Relaxed structures: Fm-3m Au(111) on Fd-3m C(111)

3 cells of Au(111) on 4 of C(111), with [11-2] along [10-1]; the film is strained by −0.1% and −0.1% in the plane and +0.1% along its normal. The learned potential PET-MAD placed the film on the substrate, for up to three pairs of terminations. DFT then relaxed up to 6 Å on each side of the interface, with the rest of the substrate held and the rest of the film rigid, and the same atoms of each slab alone.

The strained slab of Fm-3m Au(111) alone (Au15), relaxed in r2SCAN+rVV10:
15
Lattice="5.0329 0 0 -2.5165 4.3586 0 0 0 23.04" pbc="T T F"
Au 3.755 1.4 6.788
Au 1.238 2.853 6.787
Au -1.278 4.306 6.787
Au 0.409 1.419 9.181
Au 2.926 2.872 9.182
Au 0.409 4.324 9.182
Au 2.099 1.441 11.527
Au -0.417 2.893 11.527
Au 2.099 4.346 11.527
Au 3.778 1.436 13.9
Au 1.262 2.889 13.9
Au -1.255 4.342 13.9
Au 0.425 1.437 16.329
Au 2.941 2.889 16.329
Au 0.425 4.342 16.329
